Relaxed structures: amorphous SiO2/HfO2 with an oxide layer of 75% Yb and 25% Nd

Each slab has the added oxide between SiO2 below and HfO2 above. Learned potentials melted, quenched and relaxed it. DFT then relaxed only its middle, for up to 12 steps.

A slab (Hf24Nd2O108Si24Yb6), relaxed in r2SCAN:
164
Lattice="10.5 0 0 0 10.5 0 0 0 29" pbc="T T F"
O 4.412 6.795 5.399
O 7.144 5.593 5.5
O 6.762 8.245 5.539
O 9.366 8.758 5.547
O 7.743 0.365 5.733
O 1.712 7.989 5.729
O 1.966 5.513 5.935
Si 6.051 6.814 5.914
O 9.973 4.476 5.982
Si 2.872 6.86 6.12
Si 7.913 9.271 6.128
O 7.751 3.126 6.278
Si 8.308 4.665 6.304
O 5.55 1.588 6.409
Si 0.274 8.526 6.367
Si 7.18 1.645 6.608
Si 0.908 4.649 6.841
O 0.64 10.018 6.858
O 3.124 0.401 6.96
O 1.903 3.441 7.364
Si 4.538 0.977 7.527
O 5.881 6.712 7.526
O 10.245 7.582 7.567
O 8.402 5.485 7.701
O 3.268 7.054 7.697
Si 1.796 0.036 7.829
O 7.734 9.245 7.776
O 4.245 4.676 7.902
O 7.498 1.3 8.186
O 0.429 5.288 8.273
Si 4.544 6.226 8.284
Si 3.195 3.532 8.376
Si 9.655 6.299 8.352
O 5.365 10.351 8.377
O 4.045 2.17 8.485
O 1.057 1.199 8.724
Si 6.973 10.341 8.735
O 2.264 9.379 8.875
O 5.261 6.009 9.761
O 9.032 6.773 9.779
O 2.833 3.854 9.95
O 7.576 4.037 9.954
Si 0.188 0.991 10.122
Si 1.418 8.883 10.186
O 0.048 9.829 10.198
O 9.36 1.927 10.256
O 7.157 10.307 10.313
O 1.138 7.329 10.351
Si 6.333 4.952 10.494
Si 8.834 3.385 10.918
O 10.153 4.309 10.905
O 5.307 3.913 11.203
Si 3.699 3.935 11.327
Si 8.446 6.92 11.262
O 5.167 8.997 11.334
O 2.474 9.299 11.357
O 1.057 1.224 11.491
O 7.087 5.993 11.536
Si 6.695 9.484 11.626
Yb 0.817 5.801 11.707
O 7.885 8.367 11.686
O 3.241 5.422 11.879
Si 3.801 9.166 12.192
O 3.327 2.735 12.335
O 8.179 3.399 12.409
O 9.444 6.539 12.466
Si 0.62 0.68 12.973
O 3.893 0.066 13.078
O 6.774 10.089 13.098
O 3.759 7.854 13.17
O 9.607 1.124 13.27
Si 3.431 6.245 13.348
O 0.539 9.606 13.406
Si 3.333 1.599 13.499
O 1.857 6.067 13.739
O 1.783 1.365 13.934
Nd 7.652 5.775 14.021
O 4.66 5.554 14.135
Yb 8.791 9.633 14.122
Yb 8.538 2.572 14.354
O 4.415 2.037 14.625
O 9.351 4.651 15.029
O 7.481 0.803 15.192
O 7.755 7.837 15.164
Nd 5.402 10.355 15.193
O 6.96 3.957 15.36
Yb 1.235 9.327 15.509
Yb 4.834 3.978 15.556
O 10.364 7.646 15.689
Yb 1.119 5.865 15.775
O 9.778 10.295 15.838
O 2.718 4.196 16.042
O 2.493 7.599 16.11
O 3.115 10.458 16.133
O 9.352 2.379 16.468
Hf 8.817 7.457 16.929
Hf 8.539 4.096 16.981
Hf 8.318 0.616 17.069
O 9.961 5.645 17.232
O 6.253 10.019 17.272
O 7.372 5.93 17.438
O 1.509 2.298 17.692
O 7.155 2.405 17.658
O 1.26 9.402 17.738
O 4.8 4.463 17.863
O 1.955 5.82 17.946
O 8.671 9.22 17.878
Hf 2.66 0.577 17.953
Hf 2.817 3.889 17.961
Hf 2.77 7.808 18.049
O 4.015 2.069 18.346
O 4.67 7.291 18.345
O 3.767 9.6 18.786
O 9.471 0.768 18.892
O 9.525 3.967 18.938
Hf 6.022 5.902 18.916
O 9.649 7.412 19.002
Hf 5.718 9.264 19.047
Hf 5.857 2.409 19.096
Hf 0.254 5.76 19.137
Hf 0.154 2.325 19.192
Hf 10.345 9.352 19.179
O 1.425 0.589 19.681
O 6.5 0.579 19.675
O 1.569 4.017 19.664
O 6.676 4.139 19.712
O 1.536 7.618 19.671
O 6.794 7.643 19.666
O 0.26 2.344 21.271
O 5.506 2.346 21.295
O 0.259 5.843 21.271
O 5.506 5.845 21.294
O 0.259 9.344 21.271
O 5.505 9.344 21.295
O 2.788 2.337 21.48
O 8.033 2.347 21.479
O 2.787 5.839 21.478
O 8.033 5.844 21.48
O 2.788 9.34 21.481
O 8.031 9.345 21.481
Hf 1.674 0.589 21.759
Hf 6.918 0.596 21.776
Hf 1.674 4.089 21.756
Hf 6.918 4.095 21.777
Hf 1.673 7.59 21.756
Hf 6.918 7.593 21.777
Hf 4.254 2.338 22.878
Hf 9.511 2.344 22.859
Hf 4.253 5.839 22.876
Hf 9.511 5.843 22.859
Hf 4.254 9.338 22.878
Hf 9.509 9.343 22.859
O 0.301 0.594 23.227
O 0.304 4.09 23.227
O 0.303 7.594 23.226
O 3.105 0.588 23.299
O 5.549 0.592 23.251
O 8.362 0.597 23.294
O 3.106 4.089 23.294
O 5.549 4.092 23.253
O 8.364 4.096 23.295
O 3.106 7.588 23.295
O 5.549 7.59 23.252
O 8.364 7.593 23.293

A slab (Hf24Nd2O108Si24Yb6), relaxed in r2SCAN:
164
Lattice="10.5 0 0 0 10.5 0 0 0 29" pbc="T T F"
O 4.008 6.889 5.241
O 0.987 2.714 5.379
O 1.86 5.415 5.367
O 1.375 8.033 5.425
O 0.278 0.039 5.571
O 5.607 4.732 5.611
O 6.736 7.254 5.625
Si 2.464 6.873 5.837
O 9.162 8.438 5.779
Si 5.41 6.345 5.935
O 5.872 1.86 5.962
Si 0.933 4.253 6
O 9.908 4.815 6.106
Si 0.179 8.973 6.078
Si 1.073 1.298 6.23
O 6.916 9.828 6.224
Si 6.163 3.413 6.428
O 7.766 3.491 6.447
Si 7.649 8.38 6.416
O 2.594 0.757 6.451
Si 6.219 0.589 6.959
Si 8.824 4.387 7.246
O 1.383 4.031 7.53
O 5.21 6.527 7.533
O 2.664 7.051 7.457
O 4.829 0.07 7.655
O 0.377 8.959 7.676
O 0.527 1.597 7.76
Si 3.307 0.58 7.906
O 5.564 3.476 7.929
O 8.032 5.595 7.926
O 7.77 8.082 8.027
O 7.292 1.156 8.071
Si 3.836 6.4 8.384
O 3.392 2.081 8.529
Si 0.557 3.048 8.508
O 9.531 3.603 8.486
O 3.46 4.846 8.507
Si 4.21 3.451 8.793
O 2.446 10.055 8.869
Si 7.8 6.769 8.994
Si 0.757 9.659 9.081
O 9.746 10.487 9.297
Si 8.276 0.72 9.389
O 3.987 7.137 9.801
O 6.476 6.523 9.881
O 1.185 3.056 9.951
O 8.957 6.682 10.118
O 7.174 10.313 10.237
O 4.54 3.433 10.385
O 0.908 8.751 10.397
O 8.653 1.958 10.458
Si 5.226 6.855 10.821
Si 0.987 3.765 11.386
O 8.022 4.424 11.352
O 0.061 5.069 11.355
Si 9.079 5.728 11.445
Si 6.763 0.241 11.735
Si 7.989 2.839 11.7
Si 4.099 4.182 11.747
O 6.565 1.923 11.769
O 4.793 5.633 11.779
O 5.605 8.074 11.806
O 3.187 9.035 11.827
O 2.467 4.273 11.869
Si 1.546 8.978 11.919
O 0.503 2.655 12.406
O 1.07 10.44 12.369
O 5.324 10.465 12.469
Si 4.535 9.002 12.671
O 8.93 6.588 12.789
O 7.899 10.209 12.761
O 1.147 7.757 12.874
Yb 9.881 0.819 13.134
O 4.46 3.388 13.09
O 8.426 2.559 13.231
Yb 5.741 1.992 13.922
Yb 8.306 8.315 13.96
Nd 2.173 2.698 14.051
O 4.477 8.548 14.182
Yb 0.483 6.621 14.446
O 9.857 9.547 14.601
O 3.957 1.299 14.732
O 1.232 4.672 14.823
O 0.156 1.676 14.917
O 6.553 3.153 15.446
O 9.049 6.764 15.479
O 7.1 8.555 15.678
Nd 9.016 3.074 16.045
O 5.879 6.048 16.087
Yb 4.762 7.929 16.143
Hf 10.493 0.098 16.23
O 8.297 0.814 16.242
O 1.832 6.835 16.164
O 2.491 2.873 16.377
O 1.935 10.177 16.361
Hf 3.457 1.005 16.627
Hf 1.895 4.791 16.768
O 5.08 10.203 16.798
Hf 5.754 4.146 16.93
Hf 7.669 6.685 16.912
Hf 7.031 10.036 17.051
O 10.442 4.671 17.354
O 7.586 4.652 17.466
O 3.92 5.011 17.52
O 10.45 1.724 17.598
O 4.935 2.29 17.603
O 10.225 9.087 17.609
Yb 1.569 7.981 17.892
O 6.262 8.064 17.879
O 3.58 8.368 18.039
O 2.68 0.993 18.644
O 8.742 6.895 18.621
O 1.767 5.825 18.711
O 7.756 9.877 18.879
Hf 10.206 5.478 19.198
Hf 0.915 1.871 19.274
Hf 5 8.715 19.295
Hf 9.371 8.948 19.433
Hf 4.245 1.982 19.478
O 2.622 3.342 19.545
Hf 3.615 5.132 19.541
O 0.126 0.078 19.923
O 5.146 0.165 19.912
O 0.014 3.619 19.916
O 5.161 3.786 19.866
O 0.272 7.381 19.897
O 4.935 6.882 19.97
O 3.987 1.87 21.567
O 9.238 1.873 21.556
O 3.987 5.369 21.568
O 9.241 5.375 21.553
O 3.984 8.877 21.568
O 9.238 8.884 21.553
O 1.269 1.874 21.759
O 6.516 1.871 21.762
O 1.27 5.372 21.755
O 6.516 5.375 21.754
O 1.267 8.876 21.761
O 6.513 8.874 21.755
Hf 0.153 0.126 22.041
Hf 0.155 3.622 22.038
Hf 5.402 3.622 22.048
Hf 0.157 7.123 22.037
Hf 5.401 7.123 22.048
Hf 5.399 0.123 22.051
Hf 7.993 1.872 23.144
Hf 7.992 5.375 23.138
Hf 7.99 8.875 23.14
Hf 2.739 1.871 23.154
Hf 2.738 5.369 23.151
Hf 2.737 8.873 23.154
O 4.035 0.122 23.529
O 9.287 0.126 23.517
O 4.036 3.619 23.524
O 9.286 3.625 23.509
O 4.036 7.122 23.524
O 9.289 7.127 23.506
O 1.591 0.124 23.575
O 6.845 0.121 23.573
O 1.591 3.623 23.575
O 6.846 3.627 23.569
O 1.594 7.121 23.569
O 6.847 7.125 23.568

A slab (Hf24Nd2O108Si24Yb6), relaxed in r2SCAN:
164
Lattice="10.5 0 0 0 10.5 0 0 0 29" pbc="T T F"
O 7.545 0.778 5.148
O 10.329 0.141 5.264
O 1.851 8.677 5.376
O 4.796 1.503 5.492
O 2.276 0.732 5.642
O 2.401 5.958 5.593
O 6.737 3.185 5.66
Si 8.825 0.057 5.876
Si 6.364 1.635 5.905
O 4.416 7.71 5.877
O 8.548 8.969 5.871
Si 2.773 7.508 6.029
Si 1.202 10.078 5.969
O 6.147 5.694 6.072
O 2.776 3.269 6.152
Si 3.366 1.736 6.258
O 0.393 4.509 6.608
Si 2.027 4.667 6.561
Si 6.69 4.343 6.772
O 9.346 6.672 6.812
Si 5.548 6.995 6.833
Si 8.456 7.984 7.137
O 8.212 4.478 7.315
O 6.854 7.806 7.345
O 8.913 0.657 7.408
Si 9.656 5.201 7.423
O 6.475 1.238 7.487
O 2.497 7.604 7.628
O 0.888 9.844 7.56
O 3.584 1.217 7.774
O 5.593 3.934 7.914
O 2.55 5.073 8.05
O 4.798 6.534 8.193
O 9.142 8.653 8.441
Si 7.773 1.135 8.47
Si 3.217 6.475 8.539
Si 0.05 9.358 8.862
O 10.115 5.268 8.971
O 7.607 2.593 9.19
Si 6.106 3.279 9.35
Si 3.561 1.355 9.385
O 7.524 0.044 9.646
O 10.341 0.263 9.633
O 0.989 8.449 9.746
O 4.994 2.051 9.819
O 3.27 10.35 9.974
O 2.935 6.7 10.091
O 2.407 2.236 10.2
O 6.077 4.2 10.625
Si 10.264 5.34 10.611
Si 1.754 7.536 10.809
O 0.896 4.192 10.883
Si 10.237 0.341 11.225
Si 7.469 9.935 11.181
O 0.592 6.592 11.348
O 8.865 5.283 11.356
O 6.819 8.5 11.351
Si 2.062 3.254 11.478
Si 2.779 10.091 11.523
O 9.772 1.854 11.57
O 9.072 9.825 11.698
O 1.252 0.152 11.858
O 2.517 8.497 11.867
O 6.815 0.635 12.124
Yb 5.29 2.576 12.117
Nd 7.112 6.333 12.225
O 3.438 3.668 12.292
O 3.853 0.339 12.436
O 1.319 2.663 12.942
Si 10.234 2.226 13.077
O 6.247 4.16 13.303
O 9.137 3.194 13.79
O 10.031 0.859 13.94
O 4.713 7.99 13.859
O 8.203 7.343 14.005
Yb 5.053 10.093 14.048
Yb 7.787 1.248 14.053
O 5.646 1.782 14.16
Nd 2.163 4.081 14.775
O 4.214 5.415 14.809
O 7.57 9.815 14.79
Si 4.23 7.056 15.03
Si 8.553 8.501 15.02
Yb 1.229 10.404 14.966
Hf 5.679 3.768 15.105
O 0.112 5.214 15.072
O 10.234 8.73 15.117
O 3.383 0.137 15.206
Hf 8.939 4.266 15.535
O 7.148 5.192 15.601
O 1.365 1.927 15.835
O 3.878 2.964 15.774
O 2.752 7.255 15.794
O 7.334 2.562 15.872
Yb 0.249 6.908 16.425
O 5.216 7.284 16.386
O 8.397 8.011 16.642
Hf 3.479 1.293 16.884
O 9.673 3.156 17.011
O 5.448 10.445 17.053
O 1.947 5.214 17.205
O 1.675 10.348 17.158
O 8.926 0.487 17.345
O 8.979 5.573 17.266
Hf 7.055 6.457 17.304
O 5.318 5.045 17.36
Hf 7.006 1.3 17.523
Hf 3.657 6.298 17.513
Hf 0.29 1.522 17.675
O 5.102 2.241 17.944
O 2.274 2.316 18.195
O 0.357 8.062 18.24
O 3.558 7.971 18.585
O 6.773 7.974 18.623
Yb 8.881 9.168 18.567
O 7.405 2.846 18.74
Hf 5.298 9.336 18.745
Hf 9.046 4.138 18.79
Hf 1.832 9.258 18.82
Hf 5.607 3.869 18.906
Hf 1.718 4.075 18.898
O 6.992 0.049 19.221
O 0.049 2.798 19.239
O 7.17 5.323 19.167
O 3.595 10.493 19.213
O 0.2 0.029 19.279
O 3.614 5.038 19.263
O 0.141 5.329 19.339
O 1.862 4.104 20.921
O 5.364 4.104 20.918
O 8.866 4.106 20.916
O 1.855 9.355 20.913
O 5.365 9.354 20.913
O 8.875 9.356 20.913
O 1.863 1.382 21.108
O 5.364 1.379 21.109
O 8.866 1.382 21.105
O 1.861 6.63 21.11
O 5.362 6.629 21.11
O 8.863 6.632 21.105
Hf 0.114 0.263 21.399
Hf 3.611 0.268 21.397
Hf 7.116 0.267 21.395
Hf 0.111 5.513 21.401
Hf 3.61 5.515 21.403
Hf 7.113 5.515 21.4
Hf 1.863 2.848 22.503
Hf 8.866 2.849 22.499
Hf 5.364 2.851 22.5
Hf 1.86 8.102 22.498
Hf 5.363 8.101 22.497
Hf 8.865 8.101 22.496
O 0.113 1.698 22.926
O 3.613 1.702 22.924
O 7.115 1.702 22.923
O 0.109 4.141 22.875
O 3.613 4.144 22.876
O 7.115 4.143 22.871
O 0.11 6.95 22.925
O 3.611 6.955 22.925
O 7.113 6.954 22.924
O 0.114 9.393 22.876
O 3.609 9.394 22.865
O 7.116 9.394 22.865

A slab (Hf24Nd2O108Si24Yb6), relaxed in r2SCAN:
164
Lattice="10.5 0 0 0 10.5 0 0 0 29" pbc="T T F"
O 3.939 5.173 5.173
O 6.318 6.711 5.15
O 8.316 8.392 5.329
O 1.421 1.264 5.404
O 9.181 1.003 5.47
O 1.202 4.577 5.468
O 3.978 0.631 5.605
O 5.67 9.144 5.637
O 0.269 9.429 5.605
O 8.992 4.563 5.667
O 10.44 6.802 5.676
O 6.534 1.057 5.829
Si 5.37 5.598 5.842
Si 6.825 8.054 5.911
Si 0.126 0.5 5.987
O 6.305 4.277 5.998
Si 9.786 8.22 6.035
Si 2.709 4.539 6.061
Si 10.389 5.257 6.149
Si 5.329 0.082 6.279
Si 2.78 1.459 6.273
O 3.137 3.019 6.358
Si 7.97 1.132 6.552
Si 7.769 4.099 6.657
O 8.038 2.604 7.187
O 4.993 6.322 7.242
O 2.613 5.385 7.445
O 7.034 8.044 7.54
O 0.086 0.824 7.6
O 9.595 8.329 7.65
O 8.042 10.459 7.663
O 2.591 0.856 7.774
O 10.423 5.112 7.784
O 5.168 0.045 7.902
O 7.86 4.992 8.006
Si 8.206 8.943 8.229
Si 3.793 6.082 8.286
Si 1.27 0.757 8.701
Si 9.235 4.966 8.876
O 3.519 7.437 9.067
O 4.157 4.832 9.262
Si 5.02 0.236 9.462
O 1.202 9.898 9.574
O 1.196 2.027 9.679
O 9.683 3.711 9.821
O 7.842 8.959 9.782
O 9.176 6.25 9.905
O 5.592 1.515 10.114
O 4.331 9.571 10.229
O 1.699 4.501 10.42
Si 0.613 3.291 10.502
Si 3.308 4.674 10.645
Si 3.945 7.876 10.602
O 5.649 7.59 10.793
Si 1.23 9.169 11.041
Si 6.96 8.57 11.1
O 10.421 8.215 11.216
O 3.711 6.137 11.31
O 2.525 8.273 11.296
Si 9.416 6.924 11.384
O 3.91 3.48 11.485
Yb 5.735 2.718 11.884
O 7.942 7.557 11.95
O 6.699 9.892 11.929
O 0.424 2.864 12.052
O 1.381 10.403 12.105
O 6.78 4.521 12.153
O 9.684 5.886 12.555
Hf 5.35 6.037 12.621
O 8.582 1.984 12.883
O 4.581 7.74 13.157
Si 10.093 2.362 13.344
Si 1.776 0.302 13.618
Yb 7.531 0.31 13.605
Yb 8.306 4.752 13.713
O 5.673 1.595 13.791
O 4.556 4.69 13.797
O 3.087 1.252 13.854
O 0.429 1.143 14.106
O 9.045 9.299 14.066
O 6.674 6.23 14.239
O 9.89 3.467 14.51
O 1.901 9.55 14.625
Hf 7.921 7.805 14.656
Si 4.405 1.484 14.819
Yb 4.015 8.564 14.925
O 6.39 9.155 14.887
Hf 5.408 4.781 15.519
O 9.04 6.363 15.473
O 7.229 3.996 15.574
O 4.551 0.136 15.784
O 4.347 2.815 15.801
O 8.082 0.791 15.852
O 4.512 6.56 15.997
Nd 10.328 9.908 15.968
O 8.197 8.507 16.614
Hf 6.795 10.069 16.642
Nd 9.034 2.992 16.683
O 3.179 8.529 16.902
O 0.02 1.25 17.383
Hf 9.31 6.732 17.411
O 0.233 8.137 17.475
O 9.965 4.899 17.599
O 5.648 8.518 17.717
O 5.628 1.02 17.802
O 5.103 4.749 17.753
Hf 3.986 6.903 17.926
Yb 4.005 2.732 17.969
Hf 4.029 9.911 18.108
O 2.82 0.867 18.381
O 2.263 6.276 18.522
O 2.136 3.194 18.624
O 7.576 3.09 18.705
O 7.658 6.503 18.699
O 7.674 10.078 18.76
Hf 0.984 1.435 19.099
Yb 0.879 4.747 19.189
Hf 6.465 4.747 19.227
Hf 1.22 8.166 19.26
O 3.181 8.564 19.283
Hf 6.767 1.326 19.379
Hf 6.744 8.309 19.353
O 5.304 6.603 19.692
O 0.37 9.999 19.708
O 10.336 2.913 19.824
O 5.291 2.977 19.776
O 10.394 6.69 19.754
O 5.361 10.007 19.835
O 1.229 1.262 21.398
O 6.48 1.263 21.4
O 1.23 4.771 21.396
O 6.48 4.768 21.4
O 1.231 8.269 21.397
O 6.48 8.269 21.4
O 3.952 1.272 21.594
O 9.202 1.273 21.594
O 3.953 4.771 21.595
O 9.201 4.772 21.592
O 3.952 8.271 21.593
O 9.204 8.27 21.593
Hf 5.067 3.022 21.886
Hf 10.315 3.023 21.883
Hf 5.067 6.523 21.883
Hf 10.318 6.522 21.881
Hf 5.068 10.021 21.883
Hf 10.318 10.022 21.881
Hf 2.482 1.269 22.982
Hf 7.732 1.269 22.984
Hf 2.481 4.771 22.982
Hf 7.732 4.771 22.984
Hf 2.482 8.27 22.982
Hf 7.734 8.27 22.983
O 1.189 3.023 23.352
O 3.629 3.021 23.41
O 6.439 3.021 23.358
O 8.88 3.022 23.41
O 1.188 6.523 23.354
O 3.629 6.521 23.408
O 6.439 6.525 23.356
O 8.881 6.519 23.408
O 1.188 10.021 23.354
O 3.629 10.021 23.407
O 6.439 10.022 23.356
O 8.88 10.02 23.406

A slab (Hf24Nd2O108Si24Yb6), relaxed in r2SCAN:
164
Lattice="10.5 0 0 0 10.5 0 0 0 29" pbc="T T F"
O 1.486 5.811 5.056
O 1.448 0.438 5.349
O 2.027 2.975 5.311
O 0.643 8.482 5.412
O 9.312 0.175 5.73
O 3.98 1.221 5.727
O 10.128 4.132 5.808
Si 1.259 4.335 5.769
O 6.756 0.891 5.892
Si 2.407 1.551 6.045
Si 1.515 7.2 5.965
O 5.111 9.277 5.973
Si 0.287 9.986 5.971
O 3.102 7.544 6.178
Si 5.26 0.381 6.298
Si 8.188 0.898 6.704
Si 4.492 8.036 6.856
O 8.543 2.497 7.031
O 7.865 5.227 6.985
Si 9.067 4.085 7.064
O 5.612 6.841 7.052
O 1.867 4.511 7.272
O 0.76 6.857 7.371
O 0.387 9.993 7.594
O 2.063 1.444 7.675
O 5.217 0.581 7.898
Si 6.961 6.324 7.85
O 8.077 10.421 8.049
Si 0.943 5.465 8.192
O 10.018 4.666 8.315
O 7.754 7.709 8.283
O 4.125 8.691 8.313
Si 0.948 0.635 8.596
O 10.285 1.728 8.979
Si 7.741 9.163 9.005
Si 4.861 9.972 9.006
O 6.615 5.486 9.17
O 1.67 5.636 9.634
O 6.277 9.497 9.654
O 8.343 3.433 9.77
O 1.539 0.168 9.993
Si 9.81 2.757 10.145
Si 7.025 4.304 10.183
O 5.716 3.364 10.346
O 8.723 9.075 10.268
O 3.997 10.138 10.383
O 0.522 3.679 10.631
Si 1.795 4.622 10.943
O 3.152 3.707 11.007
O 1.942 8.288 11.032
Si 2.462 9.779 10.988
O 9.551 1.949 11.507
Si 4.588 3.13 11.523
O 7.313 5.029 11.613
Si 8.427 9.286 11.864
O 7.732 0.329 12.027
O 4.688 1.661 12.08
O 1.652 5.408 12.347
Yb 0.638 7.443 12.472
O 7.154 8.494 12.478
O 2.565 10.308 12.549
Yb 5.552 10.252 12.474
Si 8.455 1.657 12.606
O 9.803 9.115 12.603
O 5.066 4.163 12.786
O 7.345 2.794 12.896
Si 6.715 4.31 12.937
O 4.457 8.837 13.563
Si 2.96 9.331 13.841
O 9.431 6.814 13.949
O 9.257 1.478 14.019
O 1.902 8.088 13.951
O 7.058 5.121 14.25
O 6.425 0.02 14.412
O 9.709 4.113 14.367
Nd 2.919 4.763 14.666
Nd 7.382 8.059 14.776
Si 9.918 5.659 14.955
Si 9.303 2.718 15.066
O 0.981 5.838 15.293
O 2.731 10.028 15.301
O 7.816 2.749 15.788
O 3.454 6.467 15.923
O 2.848 2.806 15.966
Hf 6.935 0.797 16.088
Hf 7.039 4.813 16.245
Yb 1.681 7.901 16.151
Yb 1.542 1.01 16.299
O 10.268 2.367 16.295
O 9.023 5.772 16.322
O 6.182 6.55 16.288
O 8.069 9.687 16.327
O 5.335 3.924 16.593
O 0.37 9.753 16.699
O 5.248 0.956 17.094
Hf 4.078 2.779 17.602
Hf 4.539 6.649 17.599
O 0.545 7.287 17.834
O 3.012 8.101 17.949
O 5.623 8.345 17.876
O 7.982 1.076 18.013
O 2.722 1.034 18.087
O 7.929 4.426 18.093
Hf 9.408 9.806 18.068
Hf 9.273 2.786 18.229
O 3.3 4.564 18.226
O 8.479 7.943 18.266
Yb 4.251 9.891 18.308
O 0.137 4.218 18.535
Hf 9.55 6.112 18.528
O 0.02 1.305 18.638
O 5.768 6.247 19.201
O 5.595 2.572 19.256
Hf 6.88 8.034 19.488
O 0.5 9.518 19.462
Hf 1.874 4.65 19.65
Hf 1.654 7.869 19.556
Hf 1.569 0.799 19.795
Hf 6.883 1.037 19.778
O 5.814 9.892 19.757
Yb 6.6 4.452 19.854
O 0.518 6.227 19.982
O 8.291 9.862 20.001
O 2.389 2.725 20.1
O 8.276 2.706 20.063
O 8.194 6.235 20.085
O 3.024 6.32 20.07
O 2.942 9.759 20.08
O 4.777 1.005 21.673
O 10.024 1.014 21.661
O 4.781 4.507 21.67
O 10.026 4.512 21.664
O 4.781 7.999 21.676
O 10.028 8.008 21.665
O 2.25 1 21.857
O 7.497 1.015 21.864
O 2.251 4.499 21.858
O 7.499 4.517 21.869
O 2.255 7.998 21.864
O 7.499 8.011 21.868
Hf 8.612 2.764 22.149
Hf 8.612 9.764 22.148
Hf 3.367 2.751 22.15
Hf 3.369 6.248 22.154
Hf 8.614 6.263 22.154
Hf 3.367 9.751 22.155
Hf 0.777 1.002 23.245
Hf 0.778 4.5 23.248
Hf 0.779 8 23.249
Hf 6.029 1.01 23.258
Hf 6.028 4.51 23.26
Hf 6.03 8.007 23.262
O 4.734 2.759 23.627
O 9.985 2.76 23.621
O 4.731 6.251 23.635
O 9.983 6.258 23.627
O 4.731 9.757 23.634
O 9.981 9.763 23.619
O 1.926 2.748 23.671
O 7.177 2.761 23.68
O 1.923 6.247 23.672
O 7.176 6.263 23.686
O 1.922 9.75 23.672
O 7.174 9.761 23.677

A slab (Hf24Nd2O108Si24Yb6), relaxed in r2SCAN:
164
Lattice="10.5 0 0 0 10.5 0 0 0 29" pbc="T T F"
O 3.78 10.468 5.028
O 1.109 0.936 5.106
O 9.047 0.356 5.317
O 6.567 9.819 5.286
O 8.426 7.992 5.445
Si 2.573 0.771 5.787
Si 8.095 9.594 5.819
Si 10.237 1.318 5.941
O 6.473 6.124 5.943
O 10.096 2.97 5.952
Si 5.128 10.182 5.952
O 3.135 2.263 6.126
O 8.878 5.301 6.19
Si 7.968 6.648 6.301
O 5.051 3.951 6.471
O 5.435 1.147 6.634
O 4.681 8.892 6.837
Si 4.541 2.48 6.922
Si 9.962 4.317 6.914
Si 5.628 5.337 7.094
O 0.673 5.413 7.193
O 2.347 10.496 7.223
O 8.275 9.634 7.431
O 10.433 0.871 7.496
O 2.32 7.533 7.612
O 4.578 6.407 7.702
O 7.896 7.128 7.87
Si 3.906 7.888 7.851
Si 0.96 6.769 8.087
O 10.276 7.886 8.075
Si 1.273 0.52 8.327
O 6.603 4.826 8.293
O 9.624 3.639 8.361
Si 8.754 8.41 8.383
O 4.354 2.448 8.528
O 1.836 1.888 8.994
O 4.024 8.485 9.356
Si 3.103 2.76 9.484
O 2.732 4.318 9.586
O 0.991 10.024 9.568
Si 6.94 5.508 9.718
O 1.19 6.364 9.667
Si 9.413 4.034 9.912
O 8.574 5.424 9.94
O 8.586 8.645 9.926
O 6.343 6.866 10.234
Si 1.64 5.07 10.543
O 0.325 4.126 10.674
O 8.528 3.011 10.799
O 6.284 4.42 10.847
Si 3.822 8.693 10.933
O 3.481 2.336 11.003
Si 1.096 9.707 11.156
O 4.185 10.261 11.272
O 2.211 8.527 11.369
Si 8.656 8.916 11.514
O 7.978 10.398 11.581
Si 7.334 3.573 11.778
O 10.255 9.203 11.846
Si 3.341 0.996 11.88
O 1.765 0.483 11.963
O 4.428 7.67 11.982
O 2.163 5.254 12.068
Yb 6.172 6.516 12.331
O 6.715 2.201 12.373
O 8.112 7.738 12.47
Si 7.687 0.94 12.775
O 7.723 4.723 12.857
O 3.67 1.559 13.355
O 8.999 1.494 13.524
Nd 2.642 7 13.537
O 4.558 5.358 13.584
O 6.788 0.004 13.773
Yb 3.268 3.759 13.761
Nd 8.99 5.829 14.4
O 3.846 9.054 14.423
O 6.044 7.3 14.453
O 0.43 7.423 14.504
Yb 2.809 0.418 14.921
O 2.247 5.137 15.139
Si 5.105 8.381 15.216
Yb 10.089 1.545 15.27
O 1.725 2.406 15.285
Si 7.196 10.424 15.322
O 0.882 10.287 15.389
O 9.99 3.914 15.498
O 4.531 3.507 15.59
Yb 5.453 5.499 15.646
O 8.764 10.069 15.569
O 7.419 4.844 15.795
Hf 10.228 8.71 15.799
O 7.011 1.402 15.946
O 6.155 9.375 15.952
O 4.271 7.4 16.283
Hf 1.271 4.027 16.406
O 8.858 7.256 16.354
O 4.066 0.601 16.561
Hf 5.377 2.205 16.718
Yb 8.541 3.842 17.253
O 9.986 2.121 17.505
O 0.075 5.393 17.759
O 0.057 8.614 17.817
O 5.439 5.718 17.928
O 6.803 2.919 18.043
Hf 9.245 6.951 18.273
Hf 4.12 7.239 18.343
O 5.195 9.063 18.266
O 1.732 3.474 18.398
Hf 3.786 0.043 18.508
O 4.543 1.939 18.549
O 1.867 0.514 18.801
O 8.208 5.235 18.831
O 2.716 6.001 18.884
O 2.788 8.725 18.98
Hf 0.491 1.967 19.19
O 7.716 7.673 19.305
O 7.409 0.39 19.382
Hf 1.104 5.185 19.524
Hf 6.42 5.54 19.628
Hf 0.937 9.147 19.556
Hf 6.178 1.956 19.698
Hf 6.541 9.192 19.712
O 0.081 7.151 19.974
O 10.297 0.211 20.139
O 5.205 7.192 20.13
O 4.974 0.202 20.218
O 10.35 3.645 20.161
O 5.514 3.842 20.22
O 1.115 1.983 21.771
O 6.368 1.984 21.777
O 1.119 5.479 21.77
O 6.368 5.485 21.778
O 1.117 8.98 21.771
O 6.371 8.98 21.776
O 3.843 1.986 21.973
O 9.089 1.984 21.965
O 3.841 5.487 21.972
O 9.091 5.487 21.964
O 3.84 8.988 21.973
O 9.092 8.984 21.965
Hf 4.957 0.236 22.265
Hf 10.206 0.236 22.253
Hf 4.957 3.738 22.262
Hf 10.205 3.735 22.251
Hf 4.955 7.238 22.264
Hf 10.207 7.235 22.252
Hf 2.369 1.985 23.358
Hf 7.622 1.983 23.359
Hf 2.369 5.483 23.358
Hf 7.624 5.485 23.359
Hf 2.367 8.984 23.359
Hf 7.625 8.982 23.359
O 1.077 0.235 23.726
O 6.33 0.234 23.734
O 1.076 3.735 23.726
O 6.329 3.737 23.734
O 1.075 7.235 23.726
O 6.329 7.24 23.733
O 3.516 0.236 23.788
O 8.772 0.234 23.781
O 3.517 3.735 23.785
O 8.77 3.735 23.778
O 3.515 7.235 23.787
O 8.772 7.233 23.782
